Relaxed point defects in MnSn3O8 (P21/c)

Each is one defect in a periodic cell, named by the atoms that it adds and removes. Nearby atoms may have rearranged, and its site needn't be the most stable one. Unless it was free, the lattice is the bulk crystal's, which may come from another functional.

One O vacancy (Mn8O63Sn24), relaxed in r2SCAN+rVV10:
95
Lattice="0.7353 9.3398 -5.5376 0 -18.6796 0 -8.2514 18.6796 -16.5783" pbc="T T T"
O -7.012 15.304 -20.812
O -7.027 20.024 -20.79
O -7.027 24.727 -20.773
Mn -7.872 7.018 -19.352
Mn -7.876 21.009 -19.346
O -6.181 7.8 -19.164
O -6.179 12.436 -19.224
O -6.208 17.119 -19.179
O -6.197 21.817 -19.19
Sn -5.562 4.685 -18.026
O -7.384 5.636 -18.011
Sn -5.572 9.337 -17.988
O -7.388 10.308 -18.018
Sn -5.566 14.021 -18.002
O -7.397 14.956 -18.037
Sn -5.566 18.692 -18.008
O -7.374 19.675 -18.025
O -4.87 6.113 -16.755
O -4.886 10.79 -16.764
O -4.876 15.468 -16.762
O -4.872 20.152 -16.724
O -6.562 3.799 -16.431
O -6.569 8.52 -16.396
O -6.576 13.189 -16.426
O -6.553 17.89 -16.398
Sn -5.755 2.449 -15.185
Sn -5.941 6.965 -15.241
Sn -5.941 11.648 -15.246
Sn -5.936 16.325 -15.246
O -4.073 7.867 -15.069
O -4.072 12.536 -15.086
O -4.069 17.213 -15.064
O -5.316 0.857 -14.035
O -5.25 5.497 -14.008
O -5.244 10.215 -13.978
O -5.248 14.873 -14.004
O -4.431 -0.864 -12.307
O -4.439 3.767 -12.325
O -4.43 8.468 -12.291
O -4.435 13.115 -12.312
Sn -3.747 -2.326 -11.056
Sn -3.764 2.313 -11.067
Sn -3.724 11.658 -11.091
Sn -3.753 7.009 -11.045
O -3.067 -3.767 -9.799
O -3.087 0.853 -9.833
O -3.086 5.525 -9.834
O -3.079 10.203 -9.831
O -4.676 -6.105 -9.522
Sn -4.089 -4.636 -8.258
Sn -4.123 -0.017 -8.297
Sn -4.13 4.651 -8.31
Sn -4.131 9.334 -8.308
O -2.283 8.441 -8.152
O -2.245 -5.53 -8.112
O -2.265 -0.891 -8.142
O -2.28 3.772 -8.146
O -3.464 -7.885 -7.078
O -3.44 1.442 -7.063
O -3.479 6.11 -7.056
O -3.442 -3.192 -7.034
Sn -1.579 -7.008 -6.89
Sn -1.563 -2.313 -6.868
Sn -1.59 2.35 -6.86
Sn -1.611 6.961 -6.934
O -0.915 -8.491 -5.663
O -0.94 -3.893 -5.726
O -0.948 0.791 -5.703
O -0.952 5.518 -5.667
Mn 0.707 4.66 -5.526
O -2.613 -10.793 -5.397
O -2.65 -6.152 -5.39
O -2.629 -1.465 -5.362
O -2.637 3.219 -5.355
O -0.108 -5.732 -4.161
Sn -1.938 -9.358 -4.105
Sn -1.95 -4.742 -4.138
O -0.121 -1.018 -4.131
Sn -1.938 -0.035 -4.104
O -0.124 3.708 -4.059
Sn -1.943 4.666 -4.097
O -0.08 -10.261 -4.042
O -1.328 -3.223 -2.98
O -1.302 -12.46 -2.933
O -1.334 -7.801 -2.913
O -1.308 1.507 -2.936
Mn 0.354 -2.388 -2.796
Mn 0.332 -6.959 -2.687
O -0.524 -1.456 -1.484
O -0.487 -15.379 -1.347
O -0.479 -10.694 -1.32
O -0.577 -5.955 -1.193
Mn -0.026 -0.103 -0.107
Mn 0.001 -14.03 -0.013
Mn -0.001 -9.356 -0.003
